Relaxed point defects in Ag7Nb8O24 (R3)

Each is one defect in a periodic cell, named by the atoms that it adds and removes. Nearby atoms may have rearranged, and its site needn't be the most stable one. Unless it was free, the lattice is the bulk crystal's, which may come from another functional.

One O vacancy (Ag14Nb16O47), relaxed in r2SCAN:
77
Lattice="5.5085 9.541 0 5.5085 -9.541 0 22.0339 12.7213 -9.2389" pbc="T T T"
O 27.898 7.948 -9.178
O 25.965 10.03 -9.217
O 28.732 10.655 -9.155
O 25.162 12.726 -9.165
Ag 27.567 12.734 -9.161
O 30.596 12.712 -9.186
O 23.24 14.831 -9.214
Ag 24.82 17.518 -9.176
Ag 24.763 7.928 -9.086
O 23.259 10.771 -9.14
Nb 22.017 6.334 -7.876
Nb 22.03 15.846 -7.853
Nb 19.323 11.16 -7.82
Nb 24.756 11.16 -7.826
O 21.661 4.739 -6.964
O 20.82 7.474 -6.95
O 20.915 2.015 -6.918
O 18.074 6.834 -6.888
O 23.582 6.877 -6.938
O 18.956 9.539 -6.927
O 24.437 9.549 -6.912
Ag 19.275 14.33 -6.891
O 20.8 16.959 -6.918
Ag 19.279 4.806 -6.778
Ag 16.575 9.431 -6.803
O 20.83 11.645 -6.791
O 23.65 12.243 -6.788
O 18.106 12.261 -6.836
O 21.643 14.291 -6.843
Ag 22.021 9.541 -6.721
Nb 19.326 7.907 -5.556
Nb 16.412 12.611 -5.636
Nb 16.547 3.221 -5.49
Nb 13.744 7.928 -5.541
O 17.613 13.918 -4.668
O 15.009 -0.488 -4.61
O 20.46 3.66 -4.62
O 17.778 4.322 -4.599
O 19.619 6.362 -4.573
O 12.242 8.5 -4.611
O 17.748 8.474 -4.613
O 15.007 9.031 -4.635
O 16.862 1.628 -4.547
O 14.137 6.347 -4.518
Ag 16.512 6.351 -4.451
O 16.886 11.159 -4.535
Ag 13.819 1.597 -4.443
Ag 13.752 11.096 -4.392
O 15.089 3.817 -4.316
Nb 13.435 4.696 -3.483
Nb 11.029 -0.042 -3.251
Nb 8.312 4.786 -3.219
Nb 11.008 9.499 -3.234
O 10.63 -1.73 -2.361
O 13.382 3.155 -2.354
O 12.522 -3.658 -2.281
O 12.566 0.422 -2.261
O 7.07 0.494 -2.287
O 9.806 1.034 -2.297
O 7.909 3.186 -2.303
O 9.846 5.244 -2.257
O 10.708 7.918 -2.266
O 9.803 10.624 -2.289
O 12.732 5.836 -2.169
Ag 8.326 7.935 -2.231
Ag 8.235 -1.584 -2.143
Ag 10.989 3.143 -2.081
Ag 5.409 3.308 -2.117
Nb 5.514 -3.174 -0.881
Nb 8.28 1.548 -0.93
Nb 2.714 1.563 -0.92
Nb 5.627 6.54 -0.857
O 5.777 4.781 -0.138
O 3.984 -6.863 -0.001
O 9.483 -2.657 -0.001
O 6.712 2.123 0
O 3.951 2.705 -0.02
